Relaxed point defects in Ac6Te2RbP5 (R-3m)

Each is one defect in a periodic cell, named by the atoms that it adds and removes. Nearby atoms may have rearranged, and its site needn't be the most stable one. Unless it was free, the lattice is the bulk crystal's, which may come from another functional.

Te in place of one Rb atom (Ac48P40Rb7Te17, charge +1), relaxed in r2SCAN:
112
Lattice="-9.0813 0 0 -4.5406 -7.8646 0 -4.5406 -2.6215 54.0348" pbc="T T T"
Ac -13.563 -7.852 0.019
Ac -11.306 -3.907 -0.005
Te -6.803 -6.531 1.915
Te -9.036 -2.66 1.923
Te -4.522 -2.621 1.986
Te -11.249 -6.505 2.179
Rb -2.192 -1.283 4.342
Rb -4.813 -5.27 4.5
Rb -6.956 -1.538 4.501
Te -10.32 -5.956 5.132
Te -9.03 -7.829 6.933
Te -11.319 -3.908 6.948
Te -13.663 -7.89 7.114
Te -6.855 -3.96 7.143
Ac -11.381 -6.569 9.076
Ac -6.795 -6.539 9.13
Ac -4.607 -2.655 9.108
Ac -9.065 -2.615 9.125
P -9.124 -5.269 10.834
P -4.543 -5.234 10.82
P -6.805 -1.321 10.82
P -2.323 -1.34 10.802
Ac -13.625 -7.86 12.709
Ac -9.085 -7.859 12.702
Ac -11.354 -3.927 12.702
Ac -6.816 -3.929 12.722
P -11.378 -6.569 14.415
P -6.822 -6.568 14.416
P -9.099 -2.624 14.417
P -4.561 -2.634 14.431
Ac -9.085 -5.237 16.298
Ac -4.543 -5.236 16.299
Ac -6.814 -1.304 16.298
Ac -2.273 -1.304 16.299
P -13.637 -7.872 18.02
P -9.097 -7.869 18.014
P -11.364 -3.942 18.014
P -6.829 -3.941 18.012
Ac -11.353 -6.546 19.879
Ac -6.812 -6.547 19.879
Ac -9.083 -2.614 19.879
Ac -4.541 -2.613 19.878
P -9.093 -5.248 21.604
P -4.552 -5.247 21.602
P -6.822 -1.317 21.602
P -2.283 -1.317 21.602
Ac -13.619 -7.855 23.453
Ac -9.079 -7.855 23.453
Ac -11.349 -3.924 23.452
Ac -6.808 -3.924 23.452
P -11.357 -6.556 25.185
P -6.816 -6.556 25.186
P -9.087 -2.624 25.186
P -4.546 -2.624 25.186
Ac -15.885 -9.165 27.029
Ac -11.344 -9.165 27.03
Ac -13.615 -5.233 27.03
Ac -9.074 -5.233 27.031
P -13.622 -7.865 28.775
P -9.082 -7.865 28.775
P -11.352 -3.932 28.774
P -6.811 -3.932 28.774
Ac -11.339 -6.541 30.616
Ac -6.799 -6.541 30.616
Ac -9.069 -2.611 30.617
Ac -4.528 -2.61 30.617
P -15.884 -9.17 32.37
P -11.343 -9.17 32.37
P -13.613 -5.239 32.371
P -9.073 -5.24 32.371
Ac -13.601 -7.851 34.208
Ac -9.061 -7.851 34.208
Ac -11.331 -3.916 34.206
Ac -6.79 -3.916 34.206
P -11.333 -6.544 35.966
P -6.793 -6.543 35.965
P -9.062 -2.613 35.967
P -4.522 -2.613 35.967
Ac -15.863 -9.156 37.791
Ac -11.323 -9.156 37.791
Ac -13.593 -5.226 37.793
Ac -9.052 -5.226 37.793
P -13.594 -7.851 39.561
P -9.053 -7.851 39.561
P -11.323 -3.917 39.56
P -6.782 -3.917 39.56
Ac -11.315 -6.532 41.378
Ac -6.774 -6.532 41.377
Ac -9.044 -2.601 41.378
Ac -4.503 -2.601 41.379
P -15.854 -9.155 43.16
P -11.314 -9.156 43.158
P -13.584 -5.225 43.159
P -9.045 -5.225 43.159
Ac -13.571 -7.837 44.974
Ac -9.033 -7.838 44.974
Ac -11.303 -3.904 44.974
Ac -6.762 -3.905 44.97
Te -11.312 -6.535 46.959
Te -6.772 -6.537 46.953
Te -9.04 -2.606 46.953
Te -4.505 -2.606 46.953
Rb -15.843 -9.16 49.476
Rb -11.303 -9.151 49.491
Rb -13.574 -5.226 49.489
Rb -9.023 -5.223 49.493
Te -13.597 -7.857 52.037
Te -8.993 -7.867 52.038
Te -11.3 -3.889 52.031
Te -6.738 -3.896 52.078
Ac -13.573 -10.477 54.024
Ac -11.304 -6.548 53.972

Te in place of one Rb atom (Ac48P40Rb7Te17, charge -1), relaxed in r2SCAN:
112
Lattice="-9.0813 0 0 -4.5406 -7.8646 0 -4.5406 -2.6215 54.0348" pbc="T T T"
Te -6.69 -6.482 1.834
Te -9.119 -2.608 1.772
Te -11.3 -6.539 1.867
Te -4.496 -2.625 1.867
Te -10.025 -6.716 4.523
Rb -4.37 -5.309 4.544
Rb -7.12 -1.875 4.51
Rb -2.432 -1.154 4.453
Te -13.658 -7.907 7.172
Te -9.124 -7.83 7.195
Te -6.815 -4.02 7.24
Te -11.39 -3.86 7.229
Ac -11.437 -6.532 9.099
Ac -9.107 -2.66 9.129
Ac -4.606 -2.618 9.14
Ac -6.827 -6.587 9.166
P -9.115 -5.25 10.988
P -4.579 -5.232 10.989
P -6.85 -1.281 10.99
P -2.297 -1.315 11.006
Ac -13.657 -7.867 12.722
Ac -9.125 -7.872 12.712
Ac -11.39 -3.939 12.715
Ac -6.857 -3.932 12.717
P -11.375 -6.543 14.569
P -6.839 -6.537 14.563
P -9.106 -2.612 14.561
P -4.569 -2.612 14.564
Ac -9.111 -5.242 16.295
Ac -4.571 -5.243 16.288
Ac -6.844 -1.309 16.295
Ac -2.302 -1.308 16.288
P -9.097 -7.852 18.13
P -13.641 -7.849 18.132
P -11.371 -3.915 18.132
P -6.826 -3.917 18.132
Ac -11.371 -6.549 19.863
Ac -6.834 -6.549 19.866
Ac -9.102 -2.618 19.862
Ac -4.562 -2.616 19.868
P -9.09 -5.226 21.697
P -4.547 -5.228 21.695
P -6.821 -1.294 21.698
P -2.277 -1.294 21.696
Ac -13.633 -7.857 23.439
Ac -9.091 -7.859 23.437
Ac -11.364 -3.926 23.44
Ac -6.821 -3.927 23.438
P -11.351 -6.539 25.263
P -6.812 -6.539 25.265
P -9.081 -2.606 25.262
P -4.541 -2.606 25.264
Ac -11.354 -9.169 27.017
Ac -6.813 -9.17 27.018
Ac -9.084 -5.234 27.015
Ac -4.542 -5.235 27.015
P -13.614 -7.848 28.833
P -9.074 -7.847 28.834
P -11.344 -3.918 28.836
P -6.804 -3.918 28.836
Ac -11.346 -6.546 30.598
Ac -6.803 -6.546 30.596
Ac -9.075 -2.608 30.595
Ac -4.534 -2.61 30.593
P -15.879 -9.159 32.408
P -11.334 -9.16 32.407
P -13.607 -5.222 32.405
P -9.064 -5.223 32.401
Ac -13.604 -7.848 34.169
Ac -9.066 -7.844 34.173
Ac -11.332 -3.921 34.174
Ac -6.797 -3.92 34.176
P -11.331 -6.534 35.98
P -6.784 -6.536 35.977
P -9.059 -2.596 35.976
P -4.516 -2.599 35.971
Ac -9.051 -5.22 37.749
Ac -15.868 -9.156 37.757
Ac -11.321 -9.158 37.754
Ac -13.596 -5.217 37.754
P -13.586 -7.837 39.544
P -9.047 -7.835 39.548
P -11.314 -3.908 39.548
P -6.778 -3.907 39.551
Ac -11.311 -6.525 41.336
Ac -6.768 -6.526 41.335
Ac -9.04 -2.589 41.335
Ac -4.498 -2.59 41.331
P -15.846 -9.143 43.118
P -11.303 -9.143 43.117
P -13.576 -5.209 43.115
P -9.034 -5.211 43.116
Ac -13.562 -7.822 44.911
Ac -9.019 -7.824 44.916
Ac -11.294 -3.892 44.911
Ac -6.751 -3.891 44.912
Te -11.297 -6.52 46.881
Te -6.754 -6.518 46.885
Te -9.032 -2.591 46.876
Te -4.488 -2.593 46.883
Rb -11.307 -9.142 49.442
Rb -15.83 -9.135 49.456
Rb -13.525 -5.207 49.48
Rb -9.019 -5.199 49.452
Te -13.558 -7.854 51.921
Te -9.043 -7.834 51.879
Te -11.238 -3.861 51.935
Te -6.744 -3.89 51.902
Ac -18.099 -10.459 53.899
Ac -15.861 -6.525 53.87
Ac -11.305 -6.506 53.921
Ac -13.5 -10.452 53.995

Te in place of one Ac atom (Ac47P40Rb8Te17, charge +1), relaxed in r2SCAN:
112
Lattice="-9.0813 0 0 -4.5406 -7.8646 0 -4.5406 -2.6215 54.0348" pbc="T T T"
Ac -6.825 -3.946 -0.003
Ac -2.283 -3.944 -0.003
Ac -4.553 -0.011 -0.002
Te -0.014 -0.012 0.001
Te -11.537 -6.671 1.848
Te -6.679 -6.688 1.867
Te -9.122 -2.453 1.875
Te -4.568 -2.645 1.981
Rb -9.094 -5.253 4.611
Rb -4.555 -5.258 4.621
Rb -6.825 -1.322 4.623
Rb -2.293 -1.327 4.629
Te -13.641 -7.878 7.065
Te -9.1 -7.869 7.056
Te -11.364 -3.951 7.055
Te -6.834 -3.949 7.053
Ac -11.376 -6.571 9.098
Ac -6.832 -6.571 9.097
Ac -9.104 -2.638 9.097
Ac -4.563 -2.639 9.093
P -9.104 -5.263 10.842
P -4.565 -5.261 10.841
P -6.833 -1.332 10.839
P -2.296 -1.331 10.839
Ac -13.632 -7.872 12.689
Ac -9.093 -7.872 12.687
Ac -11.362 -3.939 12.686
Ac -6.821 -3.938 12.687
P -11.367 -6.566 14.438
P -6.828 -6.567 14.437
P -9.099 -2.636 14.438
P -4.556 -2.634 14.44
Ac -9.087 -5.246 16.272
Ac -4.548 -5.247 16.269
Ac -6.818 -1.313 16.268
Ac -2.275 -1.312 16.269
P -13.632 -7.872 18.032
P -9.093 -7.875 18.029
P -11.364 -3.94 18.029
P -6.819 -3.939 18.029
Ac -9.084 -2.625 19.85
Ac -11.352 -6.553 19.851
Ac -6.816 -6.553 19.851
Ac -4.543 -2.622 19.854
P -9.086 -5.247 21.628
P -4.546 -5.249 21.623
P -6.818 -1.315 21.624
P -2.273 -1.314 21.623
Ac -13.622 -7.863 23.437
Ac -9.081 -7.867 23.433
Ac -11.354 -3.931 23.435
Ac -6.808 -3.932 23.434
P -11.35 -6.555 25.218
P -6.814 -6.555 25.219
P -9.081 -2.624 25.217
P -4.541 -2.621 25.221
Ac -9.082 -5.242 27.017
Ac -4.54 -5.244 27.014
Ac -11.35 -1.312 27.016
Ac -6.813 -1.312 27.016
P -13.622 -7.863 28.812
P -9.082 -7.865 28.81
P -11.353 -3.933 28.813
P -6.81 -3.933 28.813
Ac -11.352 -6.557 30.599
Ac -6.812 -6.557 30.598
Ac -9.083 -2.622 30.596
Ac -4.541 -2.621 30.597
P -15.889 -9.174 32.408
P -11.348 -9.174 32.406
P -13.619 -5.239 32.405
P -9.077 -5.239 32.404
Ac -13.62 -7.865 34.179
Ac -9.082 -7.863 34.181
Ac -11.349 -3.936 34.181
Ac -6.811 -3.934 34.183
P -6.801 -6.55 36.001
P -11.345 -6.549 36.004
P -9.075 -2.614 36.001
P -4.53 -2.615 35.998
Ac -15.89 -9.176 37.766
Ac -11.347 -9.178 37.762
Ac -13.62 -5.241 37.763
Ac -9.076 -5.243 37.76
P -13.607 -7.856 39.59
P -9.07 -7.854 39.593
P -11.337 -3.925 39.592
P -6.8 -3.923 39.595
Ac -11.347 -6.552 41.347
Ac -6.804 -6.554 41.344
Ac -9.077 -2.619 41.345
Ac -4.534 -2.62 41.342
P -15.875 -9.161 43.193
P -11.335 -9.162 43.19
P -13.606 -5.231 43.191
P -9.064 -5.23 43.188
Ac -13.607 -7.855 44.939
Ac -9.068 -7.855 44.937
Ac -11.338 -3.923 44.936
Ac -6.797 -3.922 44.937
Te -11.338 -6.546 46.982
Te -6.808 -6.543 46.98
Te -9.071 -2.624 46.979
Te -4.533 -2.616 46.969
Rb -15.886 -9.174 49.399
Rb -11.352 -9.177 49.405
Rb -13.622 -5.245 49.405
Rb -9.081 -5.245 49.417
Te -13.622 -7.865 52.046
Te -9.066 -8.06 52.16
Te -11.511 -3.821 52.166
Te -6.648 -3.836 52.18

Te in place of one Ac atom (Ac47P40Rb8Te17, charge -1), relaxed in r2SCAN:
112
Lattice="-9.0813 0 0 -4.5406 -7.8646 0 -4.5406 -2.6215 54.0348" pbc="T T T"
Ac -9.082 -7.862 0
Ac -4.542 -7.862 0
Ac -6.812 -3.93 -0.001
Ac -2.271 -3.93 -0.001
Te -11.359 -6.558 1.992
Te -6.819 -6.558 1.992
Te -9.088 -2.627 1.992
Te -4.547 -2.627 1.992
Rb -9.092 -5.254 4.566
Rb -4.55 -5.255 4.566
Rb -6.822 -1.322 4.565
Rb -2.281 -1.323 4.567
Te -13.636 -7.882 7.089
Te -9.097 -7.882 7.09
Te -11.366 -3.949 7.09
Te -6.826 -3.949 7.089
Ac -11.377 -6.581 9.103
Ac -6.836 -6.582 9.102
Ac -9.107 -2.648 9.102
Ac -4.565 -2.649 9.102
P -9.104 -5.272 10.874
P -4.566 -5.271 10.872
P -6.833 -1.342 10.875
P -2.295 -1.339 10.873
Ac -13.635 -7.885 12.705
Ac -9.096 -7.885 12.708
Ac -11.367 -3.956 12.707
Ac -6.825 -3.955 12.708
P -11.374 -6.582 14.465
P -6.825 -6.586 14.47
P -4.557 -2.653 14.468
P -9.102 -2.645 14.461
Ac -9.084 -5.261 16.297
Ac -4.547 -5.262 16.309
Ac -6.817 -1.335 16.307
Ac -2.274 -1.333 16.309
P -9.095 -7.887 18.042
P -13.628 -7.901 18.06
P -11.35 -3.969 18.059
P -6.831 -3.962 18.051
Ac -11.34 -6.571 19.896
Ac -6.814 -6.579 19.899
Ac -9.078 -2.644 19.904
Ac -4.533 -2.648 19.899
P -4.558 -5.267 21.606
P -6.779 -1.344 21.64
P -2.293 -1.343 21.634
P -9.086 -5.291 21.67
Ac -13.605 -7.931 23.397
Ac -9.072 -7.917 23.521
Ac -11.323 -3.968 23.521
Ac -6.82 -3.966 23.514
P -9.086 -2.557 25.103
P -4.543 -2.658 25.213
P -11.529 -6.582 25.269
P -6.608 -6.582 25.264
Te -9.073 -6.417 26.569
Ac -11.28 -1.422 27.002
Ac -6.866 -1.428 26.996
Ac -13.614 -5.234 27.101
P -9.092 -7.858 28.743
P -13.625 -7.863 28.814
P -11.44 -3.817 28.942
P -6.712 -3.827 28.937
Ac -11.369 -6.461 30.537
Ac -6.809 -6.461 30.535
Ac -9.079 -2.642 30.52
Ac -4.539 -2.588 30.614
P -15.881 -9.076 32.431
P -11.35 -9.057 32.415
P -13.624 -5.191 32.404
P -9.076 -5.2 32.392
Ac -13.621 -7.81 34.13
Ac -9.075 -7.814 34.139
Ac -11.349 -3.866 34.147
Ac -6.819 -3.872 34.145
P -11.34 -6.477 35.997
P -6.805 -6.471 36
P -9.07 -2.565 35.981
P -4.534 -2.564 35.984
Ac -15.886 -9.119 37.73
Ac -11.349 -9.117 37.734
Ac -13.613 -5.196 37.729
Ac -9.078 -5.194 37.735
P -13.608 -7.809 39.574
P -9.063 -7.812 39.571
P -11.339 -3.866 39.58
P -6.794 -3.869 39.577
Ac -11.339 -6.505 41.33
Ac -6.801 -6.503 41.332
Ac -9.069 -2.578 41.328
Ac -4.531 -2.576 41.331
P -15.871 -9.121 43.168
P -11.333 -9.119 43.169
P -13.6 -5.194 43.165
P -9.061 -5.193 43.166
Ac -13.603 -7.818 44.936
Ac -9.061 -7.819 44.935
Ac -11.332 -3.884 44.935
Ac -6.79 -3.885 44.934
Te -6.802 -6.517 46.949
Te -9.073 -2.587 46.948
Te -4.533 -2.585 46.949
Te -11.342 -6.516 46.95
Rb -15.884 -9.153 49.469
Rb -11.344 -9.153 49.469
Rb -13.614 -5.22 49.47
Rb -9.073 -5.22 49.47
Te -13.615 -7.855 52.044
Te -9.075 -7.854 52.044
Te -11.345 -3.921 52.045
Te -6.804 -3.922 52.044

Te in place of one Ac atom (Ac47P40Rb8Te17, charge -3), loosely relaxed in r2SCAN:
112
Lattice="-9.0813 0 0 -4.5406 -7.8646 0 -4.5406 -2.6215 54.0348" pbc="T T T"
Ac -9.08 -7.862 0.005
Ac -4.54 -7.862 0.006
Ac -6.81 -3.929 0.006
Ac -2.269 -3.929 0.006
Te -11.357 -6.556 1.99
Te -6.816 -6.557 1.989
Te -9.088 -2.625 1.99
Te -4.546 -2.625 1.99
Rb -9.098 -5.262 4.621
Rb -4.557 -5.261 4.623
Rb -6.827 -1.33 4.622
Rb -2.287 -1.332 4.627
Te -13.647 -7.892 7.064
Te -9.108 -7.892 7.062
Te -11.378 -3.957 7.058
Te -6.837 -3.96 7.062
Ac -11.379 -6.584 9.11
Ac -6.843 -6.585 9.111
Ac -9.111 -2.656 9.112
Ac -4.57 -2.654 9.113
P -9.117 -5.285 10.838
P -4.576 -5.287 10.834
P -6.848 -1.349 10.833
P -2.306 -1.349 10.832
Ac -13.638 -7.894 12.73
Ac -9.098 -7.894 12.729
Ac -11.369 -3.955 12.726
Ac -6.827 -3.955 12.725
P -11.384 -6.594 14.422
P -6.837 -6.593 14.423
P -9.111 -2.665 14.426
P -4.568 -2.667 14.429
Ac -9.085 -5.273 16.332
Ac -4.547 -5.27 16.338
Ac -6.814 -1.335 16.336
Ac -2.282 -1.332 16.334
P -13.639 -7.915 18.009
P -9.103 -7.904 18.002
P -11.364 -3.974 18
P -6.837 -3.977 18.002
Ac -11.36 -6.563 19.915
Ac -6.796 -6.572 19.92
Ac -9.081 -2.662 19.924
Ac -4.534 -2.659 19.942
P -4.561 -5.252 21.544
P -9.093 -5.301 21.576
P -6.82 -1.363 21.559
P -2.283 -1.373 21.566
Ac -9.092 -7.982 23.384
Ac -13.638 -7.914 23.363
Ac -11.235 -3.998 23.615
Ac -6.903 -3.986 23.586
P -11.677 -6.587 25.203
P -6.509 -6.548 25.215
P -4.53 -2.64 25.196
P -9.045 -2.419 25.162
Te -9.144 -6.056 25.902
Ac -11.319 -9.135 27.013
Ac -6.853 -9.12 27.046
Ac -4.554 -5.183 27.085
P -13.61 -7.83 28.856
P -11.432 -3.816 28.938
P -6.732 -3.819 28.936
P -9.055 -7.938 29.035
Ac -11.318 -6.501 30.511
Ac -6.853 -6.498 30.516
Ac -9.092 -2.645 30.479
Ac -4.55 -2.608 30.622
P -9.068 -5.189 32.449
P -15.861 -9.117 32.513
P -11.353 -9.113 32.507
P -13.598 -5.209 32.51
Ac -13.62 -7.829 34.101
Ac -9.079 -7.833 34.109
Ac -11.348 -3.895 34.123
Ac -6.816 -3.9 34.126
P -4.52 -2.565 36.042
P -11.32 -6.498 36.064
P -6.795 -6.495 36.06
P -9.056 -2.572 36.057
Ac -15.885 -9.139 37.713
Ac -11.344 -9.138 37.712
Ac -13.612 -5.206 37.705
Ac -9.072 -5.203 37.712
P -13.592 -7.808 39.626
P -9.05 -7.811 39.634
P -11.324 -3.877 39.637
P -6.777 -3.878 39.639
Ac -11.338 -6.518 41.322
Ac -6.792 -6.517 41.321
Ac -9.065 -2.581 41.317
Ac -4.524 -2.582 41.319
P -15.856 -9.124 43.223
P -11.316 -9.123 43.222
P -13.586 -5.19 43.222
P -9.045 -5.191 43.214
Ac -13.594 -7.822 44.929
Ac -9.053 -7.819 44.927
Ac -11.32 -3.891 44.928
Ac -6.785 -3.891 44.929
Te -11.326 -6.516 46.985
Te -6.786 -6.515 46.985
Te -9.056 -2.583 46.985
Te -4.516 -2.583 46.983
Rb -15.876 -9.148 49.423
Rb -11.336 -9.148 49.423
Rb -13.605 -5.217 49.423
Rb -9.064 -5.216 49.424
Te -13.614 -7.855 52.058
Te -9.073 -7.855 52.058
Te -11.344 -3.922 52.058
Te -6.802 -3.923 52.058

Rb in place of one P atom (Ac48P39Rb9Te16, charge +2, atomic moments summing to 0.7 μB), relaxed in r2SCAN:
112
Lattice="-9.0813 0 0 -4.5406 -7.8646 0 -4.5406 -2.6215 54.0348" pbc="T T T"
Te -11.357 -6.559 1.974
Te -6.819 -6.559 1.974
Te -9.088 -2.628 1.974
Te -4.548 -2.628 1.968
Rb -9.089 -5.248 4.43
Rb -4.55 -5.244 4.421
Rb -6.814 -1.322 4.422
Rb -2.288 -1.323 4.421
Te -13.63 -7.87 7.042
Te -9.093 -7.867 7.072
Te -11.363 -3.939 7.071
Te -6.813 -3.934 7.068
Ac -11.393 -6.583 8.987
Ac -6.821 -6.581 8.988
Ac -9.105 -2.627 8.988
Ac -4.562 -2.637 9.016
P -9.09 -5.249 10.853
P -4.553 -5.235 10.892
P -6.814 -1.323 10.888
P -2.276 -1.315 10.869
Ac -13.634 -7.874 12.649
Ac -9.095 -7.832 12.557
Ac -11.325 -3.968 12.556
Ac -6.866 -3.968 12.555
P -4.559 -2.631 14.339
P -11.38 -6.572 14.498
P -6.766 -6.584 14.536
P -9.083 -2.563 14.539
Ac -4.518 -5.032 16.069
Ac -6.616 -1.399 16.079
Ac -2.493 -1.441 16.056
Ac -9.074 -5.238 16.284
P -9.05 -7.862 18.046
P -11.334 -3.916 18.045
P -6.802 -3.935 18.033
Rb -13.741 -7.925 18.071
Ac -4.544 -2.629 19.826
Ac -11.181 -6.463 19.999
Ac -7.033 -6.452 20.073
Ac -9.099 -2.863 20.074
P -4.554 -5.308 21.542
P -6.864 -1.304 21.547
P -2.234 -1.296 21.549
P -9.113 -5.264 21.756
Ac -13.618 -7.863 23.464
Ac -9.087 -7.903 23.569
Ac -11.389 -3.915 23.567
Ac -6.774 -3.911 23.57
P -11.363 -6.566 25.193
P -6.826 -6.562 25.176
P -9.091 -2.645 25.175
P -4.549 -2.632 25.21
Ac -15.871 -9.159 27.119
Ac -11.354 -9.16 27.118
Ac -13.613 -5.249 27.119
Ac -9.075 -5.238 27.1
P -13.627 -7.873 28.787
P -9.085 -7.878 28.775
P -11.358 -3.938 28.775
P -6.817 -3.941 28.782
Ac -11.336 -6.54 30.688
Ac -6.801 -6.539 30.686
Ac -9.068 -2.614 30.686
Ac -4.529 -2.612 30.68
P -15.894 -9.181 32.371
P -11.353 -9.179 32.369
P -13.621 -5.25 32.368
P -9.084 -5.249 32.372
Ac -13.608 -7.851 34.254
Ac -9.064 -7.852 34.255
Ac -11.337 -3.916 34.256
Ac -6.794 -3.918 34.255
P -11.347 -6.555 35.96
P -6.808 -6.553 35.962
P -9.076 -2.623 35.959
P -4.539 -2.622 35.961
Ac -15.874 -9.16 37.827
Ac -11.335 -9.157 37.829
Ac -13.603 -5.227 37.827
Ac -9.065 -5.226 37.828
P -13.616 -7.86 39.557
P -9.072 -7.861 39.556
P -11.345 -3.927 39.558
P -6.803 -3.929 39.556
Ac -11.331 -6.536 41.404
Ac -6.792 -6.535 41.406
Ac -9.061 -2.603 41.404
Ac -4.523 -2.603 41.405
P -15.882 -9.168 43.154
P -11.342 -9.167 43.155
P -13.611 -5.236 43.154
P -9.072 -5.235 43.154
Ac -13.599 -7.843 44.983
Ac -9.058 -7.843 44.982
Ac -11.329 -3.911 44.983
Ac -6.788 -3.911 44.982
Te -11.344 -6.547 46.941
Te -6.804 -6.547 46.94
Te -9.075 -2.615 46.941
Te -4.533 -2.615 46.94
Rb -15.887 -9.169 49.504
Rb -11.346 -9.169 49.504
Rb -13.616 -5.236 49.504
Rb -9.076 -5.236 49.505
Te -13.618 -7.859 52.021
Te -9.077 -7.859 52.023
Te -11.348 -3.926 52.023
Te -6.805 -3.926 52.023
Ac -11.355 -6.555 53.998
Ac -6.813 -6.555 53.998
Ac -9.084 -2.622 53.998
Ac -4.543 -2.622 54.001

Rb in place of one P atom (Ac48P39Rb9Te16, charge +4), relaxed in r2SCAN:
112
Lattice="-9.0813 0 0 -4.5406 -7.8646 0 -4.5406 -2.6215 54.0348" pbc="T T T"
Te -11.365 -6.565 1.98
Te -6.829 -6.566 1.979
Te -9.098 -2.633 1.979
Te -4.559 -2.634 1.974
Rb -4.556 -5.246 4.445
Rb -6.819 -1.326 4.447
Rb -2.295 -1.326 4.445
Rb -9.094 -5.251 4.453
Te -13.637 -7.874 7.043
Te -9.095 -7.866 7.071
Te -11.363 -3.94 7.071
Te -6.819 -3.937 7.073
Ac -11.404 -6.588 8.967
Ac -6.828 -6.585 8.974
Ac -9.114 -2.629 8.973
Ac -4.568 -2.64 8.998
P -9.096 -5.251 10.86
P -4.551 -5.234 10.89
P -6.813 -1.322 10.885
P -2.278 -1.315 10.882
Ac -9.107 -7.836 12.519
Ac -11.336 -3.972 12.522
Ac -6.878 -3.972 12.522
Ac -13.639 -7.875 12.635
P -4.562 -2.631 14.32
P -11.398 -6.579 14.524
P -6.751 -6.581 14.551
P -9.074 -2.553 14.559
Ac -4.529 -5.022 16.043
Ac -6.612 -1.407 16.047
Ac -2.497 -1.439 16.026
Ac -9.074 -5.238 16.281
P -9.045 -7.858 18.033
P -11.327 -3.905 18.029
P -6.816 -3.935 18.031
Rb -13.706 -7.921 18.147
Ac -4.536 -2.622 19.832
Ac -11.129 -6.435 20.071
Ac -7.044 -6.446 20.114
Ac -9.097 -2.879 20.121
P -4.545 -5.322 21.471
P -6.873 -1.284 21.481
P -2.235 -1.296 21.525
P -9.092 -5.254 21.817
Ac -13.61 -7.858 23.488
Ac -9.071 -7.899 23.624
Ac -11.379 -3.906 23.618
Ac -6.761 -3.902 23.613
P -11.368 -6.566 25.174
P -6.815 -6.556 25.158
P -9.084 -2.637 25.157
P -4.542 -2.628 25.211
Ac -11.348 -9.155 27.147
Ac -9.066 -5.233 27.13
Ac -15.861 -9.152 27.151
Ac -13.606 -5.244 27.152
P -13.621 -7.87 28.784
P -9.081 -7.874 28.766
P -11.351 -3.934 28.765
P -6.817 -3.937 28.771
Ac -11.329 -6.533 30.705
Ac -6.794 -6.535 30.703
Ac -9.063 -2.611 30.707
Ac -4.522 -2.609 30.699
P -15.891 -9.175 32.366
P -11.348 -9.174 32.364
P -13.618 -5.248 32.367
P -9.078 -5.247 32.372
Ac -13.604 -7.852 34.261
Ac -9.061 -7.854 34.263
Ac -11.334 -3.91 34.259
Ac -6.789 -3.911 34.258
P -11.344 -6.549 35.958
P -6.804 -6.547 35.961
P -9.072 -2.624 35.964
P -4.535 -2.623 35.968
Ac -15.872 -9.156 37.815
Ac -11.336 -9.153 37.819
Ac -13.6 -5.234 37.823
Ac -9.066 -5.231 37.823
P -13.615 -7.864 39.563
P -9.069 -7.865 39.56
P -11.343 -3.923 39.558
P -6.8 -3.925 39.553
Ac -11.333 -6.538 41.385
Ac -6.796 -6.535 41.388
Ac -9.062 -2.612 41.39
Ac -4.526 -2.61 41.392
P -15.883 -9.169 43.15
P -11.344 -9.168 43.153
P -13.612 -5.241 43.154
P -9.074 -5.24 43.155
Ac -13.607 -7.852 44.968
Ac -9.065 -7.852 44.967
Ac -11.336 -3.917 44.966
Ac -6.795 -3.918 44.965
Te -11.354 -6.554 46.942
Te -6.814 -6.555 46.941
Te -9.084 -2.622 46.942
Te -4.542 -2.622 46.94
Rb -15.894 -9.176 49.464
Rb -11.352 -9.176 49.465
Rb -13.623 -5.243 49.465
Rb -9.082 -5.243 49.466
Te -13.62 -7.861 52.019
Te -9.079 -7.86 52.021
Te -11.35 -3.927 52.021
Te -6.807 -3.927 52.021
Ac -11.361 -6.559 54
Ac -6.817 -6.558 54
Ac -9.088 -2.625 54
Ac -4.547 -2.625 54.004
